Relaxed structures: F-43m ScAuSn(100) on I4/mmm Ca4Bi2O(001)

2 cells of ScAuSn(100) on 2 of Ca4Bi2O(001), with [001] along [1-10]; the film is strained by +3.5% and +3.5% in the plane and −3.2% along its normal. The learned potential PET-MAD placed the film on the substrate, for up to three pairs of terminations. DFT then relaxed up to 6 Å on each side of the interface, with the rest of the substrate held and the rest of the film rigid, and the same atoms of each slab alone.

The interface (14 Au, 12 Bi, 24 Ca, 6 O, 14 Sc and 14 Sn atoms), relaxed in r2SCAN+rVV10:
84
Lattice="4.7218 4.7218 0 -4.7218 4.7218 0 0 0 57.6" pbc="T T F"
Ca -0.003 4.722 6.701
Ca 4.719 4.722 6.701
Bi 2.355 2.361 6.844
Bi 2.355 7.083 6.844
Ca 0 2.36 9.227
Ca -2.363 4.721 9.226
O -0.001 4.72 9.162
Ca 2.358 4.721 9.226
O 4.721 4.72 9.162
Ca -0.001 7.082 9.227
Bi -2.361 2.361 11.545
Bi 2.361 2.361 11.545
Ca 0 0 11.917
Ca 0 4.722 11.917
Ca -2.361 2.361 14.774
Ca 2.361 2.361 14.774
Bi 0 0 15.146
Bi 0 4.722 15.146
O -2.361 2.361 17.462
Ca 0 2.361 17.462
O 2.361 2.361 17.462
Ca -2.361 4.722 17.462
Ca 2.361 4.722 17.462
Ca 0 7.083 17.462
Bi 0 0 19.778
Bi 0 4.722 19.778
Ca -2.361 2.361 20.15
Ca 2.361 2.361 20.15
Ca 0 0 23.008
Ca 0 4.722 23.008
Bi -2.361 2.361 23.379
Bi 2.361 2.361 23.379
O 0.011 4.723 25.639
Ca 2.361 4.723 25.635
O 4.712 4.723 25.641
Ca 0 2.362 25.669
Ca -2.361 4.723 25.698
Ca 0.001 7.083 25.669
Bi -2.36 2.375 28.005
Bi -2.36 7.073 28.004
Ca 0.09 4.724 28.268
Ca 4.633 4.723 28.266
Au -2.362 4.729 30.108
Sc 2.36 2.561 31.235
Sc 2.359 6.899 31.234
Sn 0.143 4.73 31.345
Sn 4.576 4.73 31.344
Au -0.002 2.369 32.875
Au -0.002 7.091 32.875
Sc -0.003 0.008 34.42
Sn -2.363 2.372 34.403
Sn 2.359 2.367 34.403
Sc -0.002 4.73 34.42
Au -2.363 4.73 35.967
Au 2.359 4.73 35.967
Sn -0.002 0.008 37.528
Sc -2.363 2.369 37.528
Sc 2.359 2.369 37.528
Sn -0.002 4.73 37.528
Au -0.002 2.369 39.089
Au -0.002 7.091 39.089
Sc -0.002 0.008 40.65
Sn -2.363 2.369 40.65
Sn 2.359 2.369 40.65
Sc -0.002 4.73 40.65
Au -2.363 4.73 42.211
Au 2.359 4.73 42.211
Sn -0.002 0.008 43.772
Sc -2.363 2.369 43.772
Sc 2.359 2.369 43.772
Sn -0.002 4.73 43.772
Au -0.002 2.369 45.333
Au -0.002 7.091 45.333
Sc -0.002 0.019 46.895
Sn -2.364 2.372 46.865
Sn 2.359 2.372 46.866
Sc -0.003 4.72 46.893
Au -2.364 4.735 48.428
Au 2.357 4.733 48.428
Sc -2.13 2.373 49.898
Sc 2.117 2.375 49.901
Sn -0.003 0.193 50.145
Sn -0.005 4.55 50.141
Au -0.004 7.091 50.931

The strained slab of F-43m ScAuSn(100) alone (14 Au, 14 Sc and 14 Sn atoms), relaxed in r2SCAN+rVV10:
42
Lattice="4.7218 4.7218 0 -4.7218 4.7218 0 0 0 33.6" pbc="T T F"
Au -2.365 4.733 6.548
Sn 0.17 4.733 7.336
Sn 4.544 4.732 7.336
Sc 2.357 2.654 7.522
Sc 2.357 6.81 7.521
Au -0.005 2.372 9.033
Au -0.004 7.093 9.033
Sc 0.005 4.732 10.545
Sc 4.707 4.732 10.545
Sn -2.365 2.377 10.575
Sn 2.356 2.367 10.575
Au -2.366 4.733 12.116
Au 2.356 4.733 12.116
Sn -0.005 0.011 13.677
Sc -2.366 2.372 13.677
Sc 2.356 2.372 13.677
Sn -0.005 4.733 13.677
Au -0.005 2.372 15.238
Au -0.005 7.094 15.238
Sc -0.005 0.011 16.799
Sn -2.366 2.372 16.799
Sn 2.356 2.372 16.799
Sc -0.005 4.733 16.799
Au -2.366 4.733 18.36
Au 2.356 4.733 18.36
Sn -0.005 0.011 19.921
Sc -2.366 2.372 19.921
Sc 2.356 2.372 19.921
Sn -0.005 4.733 19.921
Au -0.005 2.372 21.482
Au -0.005 7.094 21.482
Sc -0.005 0.022 23.044
Sn -2.367 2.375 23.014
Sn 2.356 2.374 23.015
Sc -0.006 4.723 23.042
Au -2.367 4.737 24.577
Au 2.354 4.736 24.576
Sc -2.133 2.376 26.047
Sc 2.114 2.378 26.05
Sn -0.006 0.196 26.294
Sn -0.009 4.552 26.29
Au -0.007 7.093 27.08
